Relaxed surfaces of LuIrGa (Pnma)

Miller indices refer to the conventional cell with roughly a = 6.7 Å, b = 4.3 Å, c = 7.6 Å. A slab's termination, or an adsorbate's site, needn't be the most stable one. Unless it was free, the lattice is the bulk crystal's, which may come from another functional.

A (210) slab with C added as an adsorbate (1 C, 12 Ga, 12 Ir and 12 Lu atoms), relaxed in RPBE with the first 18 atoms held:
37
Lattice="7.8128 0 0 0 10.9649 0 0 0 22.0813" pbc="T T F"
Ir 0.969 0.372 6.645
Ir 2.938 5.855 6.645
Lu 2.46 2.964 6.666
Lu 1.446 8.447 6.666
Ga 0.459 5.429 6.949
Ga 3.447 10.912 6.949
Ga 7.179 2.27 7.186
Ga 4.54 7.753 7.186
Ir 4.765 1.91 7.824
Lu 5.321 4.81 7.792
Ir 6.954 7.392 7.824
Lu 6.398 10.293 7.792
Ir 0.851 3.669 8.899
Ir 3.055 9.152 8.899
Lu 1.456 0.763 9.286
Lu 2.45 6.246 9.286
Ga 3.366 3.148 9.631
Ga 0.541 8.63 9.631
Ga 4.464 0.23 9.934
Ga 7.365 5.783 10.004
Lu 6.333 2.603 10.319
Lu 5.276 8.055 10.289
Ir 4.872 5.125 10.563
Ir 6.999 10.636 10.701
Ir 3.071 1.498 11.748
Lu 2.367 9.723 11.682
Lu 1.385 3.963 11.775
Ir 1.127 7.008 11.999
Ga 0.635 1.11 12.396
Ga 3.466 5.872 12.625
Ga 7.13 8.753 12.551
Ga 4.352 3.383 12.816
Lu 5.339 0.306 12.905
Ir 6.839 2.955 12.949
Lu 6.45 5.825 12.889
C 2.708 7.74 12.908
Ir 4.576 8.299 12.988

A (210) slab with C added as an adsorbate (1 C, 12 Ga, 12 Ir and 12 Lu atoms), relaxed in RPBE with the first 18 atoms held:
37
Lattice="7.8128 0 0 0 10.9649 0 0 0 22.0813" pbc="T T F"
Ir 0.969 0.372 6.645
Ir 2.938 5.855 6.645
Lu 2.46 2.964 6.666
Lu 1.446 8.447 6.666
Ga 0.459 5.429 6.949
Ga 3.447 10.912 6.949
Ga 7.179 2.27 7.186
Ga 4.54 7.753 7.186
Ir 4.765 1.91 7.824
Lu 5.321 4.81 7.792
Ir 6.954 7.392 7.824
Lu 6.398 10.293 7.792
Ir 0.851 3.669 8.899
Ir 3.055 9.152 8.899
Lu 1.456 0.763 9.286
Lu 2.45 6.246 9.286
Ga 3.366 3.148 9.631
Ga 0.541 8.63 9.631
Ga 7.247 5.716 9.937
Ga 4.473 0.176 9.992
Lu 6.349 2.576 10.316
Lu 5.372 8.15 10.372
Ir 4.748 5.172 10.684
Ir 7.038 10.645 10.672
Ir 3.205 1.529 11.741
Ir 0.801 6.918 11.735
Lu 1.407 4.058 11.764
Lu 2.33 9.633 11.926
Ga 3.208 6.599 12.36
C 0.092 10.547 12.584
Ga 4.379 3.462 12.721
Ga 0.918 1.356 12.846
Lu 6.325 5.876 12.943
Lu 5.54 0.337 12.995
Ir 6.836 3.067 12.963
Ir 4.781 8.435 12.993
Ga 7.324 8.699 13.003

A (210) slab with C added as an adsorbate (1 C, 12 Ga, 12 Ir and 12 Lu atoms), relaxed in RPBE with the first 18 atoms held:
37
Lattice="7.8128 0 0 0 10.9649 0 0 0 22.0813" pbc="T T F"
Ir 0.969 0.372 6.645
Ir 2.938 5.855 6.645
Lu 2.46 2.964 6.666
Lu 1.446 8.447 6.666
Ga 0.459 5.429 6.949
Ga 3.447 10.912 6.949
Ga 7.179 2.27 7.186
Ga 4.54 7.753 7.186
Ir 4.765 1.91 7.824
Lu 5.321 4.81 7.792
Ir 6.954 7.392 7.824
Lu 6.398 10.293 7.792
Ir 0.851 3.669 8.899
Ir 3.055 9.152 8.899
Lu 1.456 0.763 9.286
Lu 2.45 6.246 9.286
Ga 3.366 3.148 9.631
Ga 0.541 8.63 9.631
Ga 4.435 0.213 9.985
Ga 7.291 5.713 9.974
Lu 6.349 2.602 10.278
Lu 5.386 8.07 10.257
Ir 4.795 5.199 10.631
Ir 6.899 10.682 10.696
Ir 0.906 6.958 11.743
Ir 3.041 1.52 11.751
Lu 1.393 4.031 11.771
Lu 2.537 9.533 11.78
Ga 0.635 1.079 12.381
Ga 3.261 6.46 12.523
Ga 4.371 3.502 12.6
Ga 7.469 8.965 12.584
Ir 6.845 2.989 12.918
Lu 5.329 0.564 13.01
Lu 6.41 5.898 12.982
Ir 5.014 8.711 13.001
C 4.607 7.182 13.919

A (210) slab (12 Ga, 12 Ir and 12 Lu atoms), relaxed in RPBE with the first 18 atoms held:
36
Lattice="7.8128 0 0 0 10.9649 0 0 0 22.0813" pbc="T T F"
Ir 0.969 0.372 6.645
Ir 2.938 5.855 6.645
Lu 2.46 2.964 6.666
Lu 1.446 8.447 6.666
Ga 0.459 5.429 6.949
Ga 3.447 10.912 6.949
Ga 7.179 2.27 7.186
Ga 4.54 7.753 7.186
Ir 4.765 1.91 7.824
Lu 5.321 4.81 7.792
Ir 6.954 7.392 7.824
Lu 6.398 10.293 7.792
Ir 0.851 3.669 8.899
Ir 3.055 9.152 8.899
Lu 1.456 0.763 9.286
Lu 2.45 6.246 9.286
Ga 3.366 3.148 9.631
Ga 0.541 8.63 9.631
Ga 4.446 0.235 9.952
Ga 7.273 5.717 9.953
Lu 6.353 2.622 10.293
Lu 5.365 8.103 10.294
Ir 4.758 5.202 10.68
Ir 6.96 10.683 10.679
Ir 3.05 1.475 11.758
Lu 1.411 4.051 11.789
Ir 0.855 6.958 11.759
Lu 2.494 9.537 11.79
Ga 0.638 1.109 12.399
Ga 3.268 6.594 12.395
Ga 4.365 3.439 12.635
Ga 7.353 8.921 12.635
Lu 5.354 0.422 12.917
Ir 6.844 3.006 12.932
Lu 6.364 5.902 12.918
Ir 4.874 8.49 12.935

A (210) slab with O added as an adsorbate (12 Ga, 12 Ir, 12 Lu and 1 O atoms), relaxed in RPBE with the first 18 atoms held:
37
Lattice="7.8128 0 0 0 10.9649 0 0 0 22.0813" pbc="T T F"
Ir 0.969 0.372 6.645
Ir 2.938 5.855 6.645
Lu 2.46 2.964 6.666
Lu 1.446 8.447 6.666
Ga 0.459 5.429 6.949
Ga 3.447 10.912 6.949
Ga 7.179 2.27 7.186
Ga 4.54 7.753 7.186
Ir 4.765 1.91 7.824
Lu 5.321 4.81 7.792
Ir 6.954 7.392 7.824
Lu 6.398 10.293 7.792
Ir 0.851 3.669 8.899
Ir 3.055 9.152 8.899
Lu 1.456 0.763 9.286
Lu 2.45 6.246 9.286
Ga 3.366 3.148 9.631
Ga 0.541 8.63 9.631
Ga 7.302 5.742 9.93
Ga 4.43 0.219 9.979
Lu 6.347 2.613 10.302
Lu 5.338 8.086 10.328
Ir 4.816 5.181 10.613
Ir 6.932 10.662 10.698
Ir 3.002 1.599 11.686
Ir 0.949 6.957 11.733
Lu 1.407 4.06 11.776
Lu 2.467 9.628 12.02
Ga 0.584 1.154 12.347
Ga 3.343 6.5 12.397
Ga 7.316 8.859 12.592
Ga 4.361 3.5 12.652
Ir 6.831 3.03 12.948
Lu 6.444 5.884 12.902
Lu 5.237 0.5 13.009
Ir 4.921 8.314 13.012
O 3.831 10.028 13.61

A (210) slab with O added as an adsorbate (12 Ga, 12 Ir, 12 Lu and 1 O atoms), relaxed in RPBE with the first 18 atoms held:
37
Lattice="7.8128 0 0 0 10.9649 0 0 0 22.0813" pbc="T T F"
Ir 0.969 0.372 6.645
Ir 2.938 5.855 6.645
Lu 2.46 2.964 6.666
Lu 1.446 8.447 6.666
Ga 0.459 5.429 6.949
Ga 3.447 10.912 6.949
Ga 7.179 2.27 7.186
Ga 4.54 7.753 7.186
Ir 4.765 1.91 7.824
Lu 5.321 4.81 7.792
Ir 6.954 7.392 7.824
Lu 6.398 10.293 7.792
Ir 0.851 3.669 8.899
Ir 3.055 9.152 8.899
Lu 1.456 0.763 9.286
Lu 2.45 6.246 9.286
Ga 3.366 3.148 9.631
Ga 0.541 8.63 9.631
Ga 7.246 5.703 9.94
Ga 4.404 0.205 9.953
Lu 6.346 2.582 10.284
Lu 5.358 8.116 10.345
Ir 6.922 10.636 10.586
Ir 4.753 5.181 10.691
Ir 3.078 1.515 11.715
Ir 0.816 6.938 11.721
Lu 1.389 4.017 11.787
Lu 2.387 9.554 12.024
Ga 3.232 6.596 12.389
Ga 0.697 1.075 12.56
Ga 4.352 3.461 12.673
Ga 7.364 8.869 12.82
Lu 5.347 0.407 12.891
Ir 6.817 2.953 12.917
Lu 6.345 5.894 12.942
Ir 4.886 8.468 12.972
O 0.845 10.236 13.4
